Relaxed structures from a DFT study of EtNH2 adsorbed on Si(100)-(2×1), with one Cl on each dimer atom

They can include metastable forms and reference structures, such as a clean host or a free molecule. Learned potentials proposed many of the starting structures, and made any amorphous part.

A slab (C2Cl8H23NSi56), relaxed in r2SCAN+rVV10 with the first 32 atoms held:
90
Lattice="10.8715 0 0 0 10.8715 0 0 0 32" pbc="T T F"
H 0.805 0.805 5.004
H 6.24 0.804 5
H 1.913 1.913 5.004
H 7.35 1.914 5
H 3.523 3.523 5.004
H 8.958 3.522 5
H 4.63 4.63 5.004
H 10.068 4.632 5
H 0.804 6.24 5
H 6.241 6.241 5.004
H 7.348 7.348 5.004
H 1.914 7.35 5
H 3.522 8.958 5
H 8.959 8.959 5.004
H 4.632 10.068 5
H 10.066 10.066 5.004
Si 0 0 5.927
Si 5.436 0 5.927
Si 2.718 2.718 5.927
Si 8.154 2.718 5.927
Si 0 5.436 5.927
Si 5.436 5.436 5.927
Si 2.718 8.154 5.927
Si 8.154 8.154 5.927
Si 4.077 1.359 7.286
Si 9.513 1.359 7.286
Si 1.359 4.077 7.286
Si 6.795 4.077 7.286
Si 4.077 6.795 7.286
Si 9.513 6.795 7.286
Si 1.359 9.513 7.286
Si 6.795 9.513 7.286
Si 8.13 0.025 8.647
Si 5.463 2.692 8.648
Si 10.844 2.737 8.637
Si 8.176 5.411 8.646
Si 2.699 5.456 8.636
Si 0.018 8.136 8.645
Si 5.419 8.176 8.639
Si 2.743 10.849 8.644
Si 1.349 1.356 9.912
Si 4.08 4.081 9.917
Si 6.798 6.8 9.921
Si 9.509 9.518 9.931
Si 6.801 1.36 10.095
Si 9.494 4.05 10.079
Si 1.36 6.791 10.065
Si 4.103 9.526 10.075
Si 2.704 2.722 11.22
Si 5.437 5.443 11.239
Si 10.862 0.015 11.255
Si 8.144 8.164 11.256
Si 10.865 5.414 11.44
Si 2.739 8.157 11.438
Si 5.453 0.005 11.506
Si 8.14 2.711 11.521
Si 3.996 1.45 12.701
Si 1.425 4.018 12.7
Si 6.678 4.142 12.747
Si 4.146 6.745 12.705
Si 9.45 6.828 12.683
Si 1.313 9.561 12.679
Si 9.566 1.271 12.784
Si 6.888 9.46 12.784
Si 2.215 0.491 13.885
Si 0.521 2.213 13.924
Si 3.254 4.92 13.868
Si 7.656 5.93 13.912
Si 5.947 7.639 13.936
Si 10.437 8.579 13.881
Si 8.748 10.278 14.002
Si 4.978 3.103 14.056
Cl 6.645 1.68 14.756
Cl 2.764 0.004 15.843
Cl 2.596 5.514 15.783
Cl 0.165 8.022 15.775
Cl 0.121 2.696 15.902
N 4.459 2.935 15.931
Cl 8.211 5.455 15.855
Cl 5.439 8.072 15.898
H 3.482 3.22 16.044
Cl 8.564 10.441 16.058
H 4.513 1.944 16.172
H 5.242 4.767 16.584
H 6.295 3.37 16.828
C 5.271 3.727 16.911
C 4.722 3.573 18.312
H 3.692 3.93 18.372
H 4.751 2.53 18.634
H 5.323 4.158 19.007

A slab (C2Cl8H23NSi56), relaxed in r2SCAN+rVV10 with the first 32 atoms held:
90
Lattice="10.8715 0 0 0 10.8715 0 0 0 32" pbc="T T F"
H 0.805 0.805 5.004
H 6.24 0.804 5
H 1.913 1.913 5.004
H 7.35 1.914 5
H 3.523 3.523 5.004
H 8.958 3.522 5
H 4.63 4.63 5.004
H 10.068 4.632 5
H 0.804 6.24 5
H 6.241 6.241 5.004
H 7.348 7.348 5.004
H 1.914 7.35 5
H 3.522 8.958 5
H 8.959 8.959 5.004
H 4.632 10.068 5
H 10.066 10.066 5.004
Si 0 0 5.927
Si 5.436 0 5.927
Si 2.718 2.718 5.927
Si 8.154 2.718 5.927
Si 0 5.436 5.927
Si 5.436 5.436 5.927
Si 2.718 8.154 5.927
Si 8.154 8.154 5.927
Si 4.077 1.359 7.286
Si 9.513 1.359 7.286
Si 1.359 4.077 7.286
Si 6.795 4.077 7.286
Si 4.077 6.795 7.286
Si 9.513 6.795 7.286
Si 1.359 9.513 7.286
Si 6.795 9.513 7.286
Si 8.13 0.026 8.647
Si 5.462 2.693 8.648
Si 10.843 2.738 8.637
Si 8.175 5.411 8.646
Si 2.698 5.457 8.636
Si 0.018 8.137 8.645
Si 5.419 8.177 8.639
Si 2.744 10.849 8.643
Si 1.349 1.355 9.91
Si 4.08 4.081 9.917
Si 6.798 6.8 9.922
Si 9.508 9.518 9.931
Si 6.8 1.36 10.095
Si 9.494 4.051 10.08
Si 1.361 6.792 10.065
Si 4.103 9.527 10.076
Si 2.702 2.722 11.216
Si 5.435 5.444 11.24
Si 10.863 0.014 11.254
Si 8.143 8.165 11.255
Si 10.867 5.415 11.44
Si 2.74 8.157 11.441
Si 5.451 0.007 11.508
Si 8.138 2.712 11.52
Si 3.993 1.456 12.701
Si 1.427 4.018 12.698
Si 6.677 4.143 12.748
Si 4.146 6.745 12.709
Si 9.453 6.832 12.681
Si 1.314 9.562 12.681
Si 9.565 1.272 12.779
Si 6.887 9.461 12.784
Si 2.215 0.496 13.885
Si 0.519 2.215 13.921
Si 3.251 4.92 13.874
Si 7.659 5.932 13.906
Si 5.949 7.639 13.936
Si 10.436 8.583 13.883
Si 8.749 10.282 14.001
Si 4.978 3.106 14.063
Cl 6.628 1.65 14.712
Cl 2.766 0.018 15.845
Cl 8.222 5.447 15.846
Cl 2.569 5.514 15.774
Cl 0.158 8.03 15.781
Cl 0.109 2.696 15.898
Cl 5.445 8.069 15.901
N 4.474 2.952 15.954
H 3.474 3.147 16.021
Cl 8.567 10.46 16.057
H 4.606 1.977 16.225
H 5.582 4.705 16.4
C 5.177 3.854 16.949
H 7.073 2.805 17.097
H 4.405 4.24 17.614
C 6.255 3.137 17.731
H 5.846 2.272 18.259
H 6.655 3.825 18.477

A slab (C2Cl8H23NSi56), relaxed in r2SCAN+rVV10 with the first 32 atoms held:
90
Lattice="10.8715 0 0 0 10.8715 0 0 0 32" pbc="T T F"
H 0.805 0.805 5.004
H 6.24 0.804 5
H 1.913 1.913 5.004
H 7.35 1.914 5
H 3.523 3.523 5.004
H 8.958 3.522 5
H 4.63 4.63 5.004
H 10.068 4.632 5
H 0.804 6.24 5
H 6.241 6.241 5.004
H 7.348 7.348 5.004
H 1.914 7.35 5
H 3.522 8.958 5
H 8.959 8.959 5.004
H 4.632 10.068 5
H 10.066 10.066 5.004
Si 0 0 5.927
Si 5.436 0 5.927
Si 2.718 2.718 5.927
Si 8.154 2.718 5.927
Si 0 5.436 5.927
Si 5.436 5.436 5.927
Si 2.718 8.154 5.927
Si 8.154 8.154 5.927
Si 4.077 1.359 7.286
Si 9.513 1.359 7.286
Si 1.359 4.077 7.286
Si 6.795 4.077 7.286
Si 4.077 6.795 7.286
Si 9.513 6.795 7.286
Si 1.359 9.513 7.286
Si 6.795 9.513 7.286
Si 8.132 0.022 8.643
Si 5.458 2.697 8.643
Si 10.85 2.74 8.643
Si 8.175 5.414 8.643
Si 2.697 5.457 8.643
Si 0.022 8.132 8.642
Si 5.414 8.176 8.643
Si 2.74 10.85 8.642
Si 1.359 1.359 9.922
Si 4.077 4.077 9.922
Si 6.794 6.795 9.922
Si 9.513 9.513 9.921
Si 6.795 1.36 10.077
Si 9.512 4.077 10.077
Si 1.359 6.795 10.076
Si 4.077 9.514 10.077
Si 0 0.001 11.243
Si 2.719 2.716 11.244
Si 5.436 5.436 11.245
Si 8.155 8.154 11.242
Si 5.436 0.002 11.473
Si 8.154 2.718 11.476
Si 0 5.435 11.472
Si 2.718 8.155 11.472
Si 9.58 1.294 12.726
Si 4.011 1.425 12.726
Si 1.423 4.009 12.722
Si 6.729 4.143 12.727
Si 4.143 6.732 12.724
Si 9.446 6.859 12.722
Si 6.862 9.448 12.72
Si 1.294 9.58 12.722
Si 2.217 0.5 13.942
Si 0.507 2.212 13.94
Si 4.931 3.223 13.94
Si 3.219 4.933 13.93
Si 7.649 5.942 13.938
Si 5.941 7.654 13.935
Si 10.368 8.657 13.931
Si 8.658 10.368 13.937
Cl 0.009 2.711 15.875
Cl 5.418 2.735 15.879
Cl 2.708 5.427 15.867
Cl 8.14 5.45 15.876
Cl 0 8.148 15.865
Cl 5.449 8.165 15.866
Cl 2.724 10.856 15.868
Cl 8.162 10.861 15.873
H 2.933 8.054 17.183
H 4.515 6.248 18.123
N 2.795 8.375 18.136
H 1.884 8.818 18.154
H 2.102 6.45 18.802
C 4.224 6.635 19.103
C 2.831 7.236 19.056
H 4.954 7.391 19.395
H 4.269 5.808 19.813
H 2.558 7.606 20.048
